Relaxed structures from a DFT study of a single Cu adatom at a close-packed step, with W in every second site of its edge, of Cu(100)

They can include metastable forms and reference structures, such as a clean host or a free molecule. Learned potentials proposed many of the starting structures, and made any amorphous part.

A clean slab (Cu78W2), relaxed in r2SCAN+rVV10 with the first 40 atoms held:
80
Lattice="10.0709 0 0 1.2589 11.4688 0 0 0 22.9" pbc="T T F"
Cu 1.259 7.6 2
Cu 3.777 7.6 2
Cu 6.294 7.6 2
Cu 8.812 7.6 2
Cu 1.259 10.087 2.391
Cu 3.777 10.087 2.391
Cu 6.294 10.087 2.391
Cu 8.812 10.087 2.391
Cu 2.518 1.105 2.782
Cu 5.035 1.105 2.782
Cu 7.553 1.105 2.782
Cu 10.071 1.105 2.782
Cu 2.518 3.593 3.172
Cu 5.035 3.593 3.172
Cu 7.553 3.593 3.172
Cu 10.071 3.593 3.172
Cu 2.518 6.08 3.563
Cu 5.035 6.08 3.563
Cu 7.553 6.08 3.563
Cu 10.071 6.08 3.563
Cu 2.518 8.567 3.954
Cu 5.035 8.567 3.954
Cu 7.553 8.567 3.954
Cu 10.071 8.567 3.954
Cu 2.518 11.054 4.345
Cu 5.035 11.054 4.345
Cu 7.553 11.054 4.345
Cu 10.071 11.054 4.345
Cu 1.259 2.073 4.736
Cu 3.777 2.073 4.736
Cu 6.294 2.073 4.736
Cu 8.812 2.073 4.736
Cu 1.259 4.56 5.127
Cu 3.777 4.56 5.127
Cu 6.294 4.56 5.127
Cu 8.812 4.56 5.127
Cu 1.259 7.047 5.517
Cu 3.777 7.047 5.517
Cu 6.294 7.047 5.517
Cu 8.812 7.047 5.517
Cu 1.259 9.544 5.923
Cu 3.776 9.545 5.922
Cu 6.295 9.544 5.923
Cu 8.812 9.545 5.922
Cu 2.517 0.536 6.322
Cu 5.037 0.541 6.318
Cu 7.553 0.536 6.322
Cu 10.072 0.541 6.318
Cu 2.516 3.026 6.704
Cu 5.037 3.023 6.705
Cu 7.552 3.026 6.704
Cu 10.073 3.023 6.705
Cu 2.51 5.51 7.084
Cu 5.044 5.508 7.084
Cu 7.546 5.51 7.084
Cu 10.08 5.508 7.084
Cu 2.517 7.999 7.449
Cu 5.037 7.996 7.449
Cu 7.553 7.999 7.449
Cu 10.073 7.996 7.449
Cu 5.025 10.536 7.944
Cu 10.061 10.536 7.944
Cu 2.525 10.551 7.952
Cu 7.561 10.551 7.952
Cu 1.26 1.545 8.242
Cu 3.779 1.512 8.236
Cu 6.296 1.545 8.242
Cu 8.814 1.512 8.235
Cu 1.259 4.031 8.619
Cu 3.775 3.965 8.605
Cu 6.295 4.031 8.619
Cu 8.81 3.965 8.605
Cu 3.779 6.398 8.984
Cu 8.814 6.398 8.984
Cu 1.262 6.537 9.037
Cu 6.297 6.536 9.037
Cu 1.259 9.007 9.342
Cu 6.294 9.007 9.342
W 3.776 8.868 9.491
W 8.812 8.868 9.492

A clean slab (Cu78W2), relaxed in PBEsol with the first 40 atoms held:
80
Lattice="10.08 0 0 1.26 11.4791 0 0 0 22.9206" pbc="T T F"
Cu 1.26 7.607 2.002
Cu 3.78 7.607 2.002
Cu 6.3 7.607 2.002
Cu 8.82 7.607 2.002
Cu 1.26 10.096 2.393
Cu 3.78 10.096 2.393
Cu 6.3 10.096 2.393
Cu 8.82 10.096 2.393
Cu 2.52 1.106 2.784
Cu 5.04 1.106 2.784
Cu 7.56 1.106 2.784
Cu 10.08 1.106 2.784
Cu 2.52 3.596 3.175
Cu 5.04 3.596 3.175
Cu 7.56 3.596 3.175
Cu 10.08 3.596 3.175
Cu 2.52 6.085 3.566
Cu 5.04 6.085 3.566
Cu 7.56 6.085 3.566
Cu 10.08 6.085 3.566
Cu 2.52 8.575 3.958
Cu 5.04 8.575 3.958
Cu 7.56 8.575 3.958
Cu 10.08 8.575 3.958
Cu 2.52 11.064 4.349
Cu 5.04 11.064 4.349
Cu 7.56 11.064 4.349
Cu 10.08 11.064 4.349
Cu 1.26 2.075 4.74
Cu 3.78 2.075 4.74
Cu 6.3 2.075 4.74
Cu 8.82 2.075 4.74
Cu 1.26 4.564 5.131
Cu 3.78 4.564 5.131
Cu 6.3 4.564 5.131
Cu 8.82 4.564 5.131
Cu 1.26 7.053 5.522
Cu 3.78 7.053 5.522
Cu 6.3 7.053 5.522
Cu 8.82 7.053 5.522
Cu 1.261 9.559 5.926
Cu 3.78 9.562 5.93
Cu 6.301 9.559 5.926
Cu 8.82 9.562 5.93
Cu 2.52 0.539 6.327
Cu 5.041 0.545 6.323
Cu 7.56 0.539 6.327
Cu 10.081 0.545 6.323
Cu 2.518 3.033 6.71
Cu 5.042 3.031 6.709
Cu 7.558 3.033 6.71
Cu 10.082 3.031 6.709
Cu 2.511 5.517 7.089
Cu 5.05 5.514 7.091
Cu 7.551 5.517 7.089
Cu 10.09 5.514 7.091
Cu 2.516 8.008 7.443
Cu 5.045 8.004 7.443
Cu 7.556 8.008 7.443
Cu 10.085 8.004 7.443
Cu 5.035 10.547 7.962
Cu 10.074 10.547 7.962
Cu 2.526 10.561 7.971
Cu 7.566 10.561 7.971
Cu 1.26 1.548 8.24
Cu 3.783 1.516 8.233
Cu 6.3 1.548 8.24
Cu 8.823 1.516 8.233
Cu 1.26 4.037 8.623
Cu 3.777 3.973 8.609
Cu 6.299 4.037 8.623
Cu 8.817 3.973 8.609
Cu 3.782 6.41 8.99
Cu 8.822 6.41 8.99
Cu 1.263 6.544 9.044
Cu 6.303 6.544 9.044
W 3.778 8.862 9.405
W 8.818 8.862 9.405
Cu 1.259 9.008 9.372
Cu 6.299 9.008 9.372

A clean slab (Cu78W2), relaxed in RPBE with the first 40 atoms held:
80
Lattice="10.3891 0 0 1.2986 11.8312 0 0 0 23.6236" pbc="T T F"
Cu 1.299 7.84 2.063
Cu 3.896 7.84 2.063
Cu 6.493 7.84 2.063
Cu 9.091 7.84 2.063
Cu 1.299 10.406 2.466
Cu 3.896 10.406 2.466
Cu 6.493 10.406 2.466
Cu 9.091 10.406 2.466
Cu 2.597 1.14 2.87
Cu 5.194 1.14 2.87
Cu 7.792 1.14 2.87
Cu 10.389 1.14 2.87
Cu 2.597 3.706 3.273
Cu 5.194 3.706 3.273
Cu 7.792 3.706 3.273
Cu 10.389 3.706 3.273
Cu 2.597 6.272 3.676
Cu 5.194 6.272 3.676
Cu 7.792 6.272 3.676
Cu 10.389 6.272 3.676
Cu 2.597 8.838 4.079
Cu 5.194 8.838 4.079
Cu 7.792 8.838 4.079
Cu 10.389 8.838 4.079
Cu 2.597 11.403 4.482
Cu 5.194 11.403 4.482
Cu 7.792 11.403 4.482
Cu 10.389 11.403 4.482
Cu 1.299 2.138 4.886
Cu 3.896 2.138 4.886
Cu 6.493 2.138 4.886
Cu 9.091 2.138 4.886
Cu 1.299 4.704 5.289
Cu 3.896 4.704 5.289
Cu 6.493 4.704 5.289
Cu 9.091 4.704 5.289
Cu 1.299 7.27 5.692
Cu 3.896 7.27 5.692
Cu 6.493 7.27 5.692
Cu 9.091 7.27 5.692
Cu 1.299 9.847 6.104
Cu 3.896 9.847 6.105
Cu 6.494 9.847 6.104
Cu 9.09 9.847 6.105
Cu 2.597 0.549 6.521
Cu 7.791 0.549 6.521
Cu 5.196 0.554 6.517
Cu 10.39 0.554 6.517
Cu 2.595 3.126 6.913
Cu 5.197 3.122 6.913
Cu 7.79 3.126 6.913
Cu 10.392 3.122 6.913
Cu 2.588 5.686 7.307
Cu 5.204 5.683 7.308
Cu 7.783 5.686 7.307
Cu 10.398 5.683 7.308
Cu 5.198 8.249 7.675
Cu 10.393 8.249 7.675
Cu 2.595 8.253 7.675
Cu 7.789 8.253 7.675
Cu 2.609 10.882 8.21
Cu 5.183 10.868 8.201
Cu 7.803 10.882 8.21
Cu 10.377 10.868 8.201
Cu 1.3 1.597 8.484
Cu 3.898 1.566 8.477
Cu 6.494 1.597 8.484
Cu 9.093 1.566 8.477
Cu 3.894 4.099 8.867
Cu 9.088 4.099 8.867
Cu 1.299 4.162 8.882
Cu 6.493 4.162 8.882
Cu 3.898 6.615 9.266
Cu 9.092 6.615 9.266
Cu 1.3 6.751 9.318
Cu 6.495 6.751 9.318
Cu 1.299 9.294 9.64
Cu 6.494 9.294 9.64
W 3.896 9.139 9.709
W 9.09 9.139 9.709
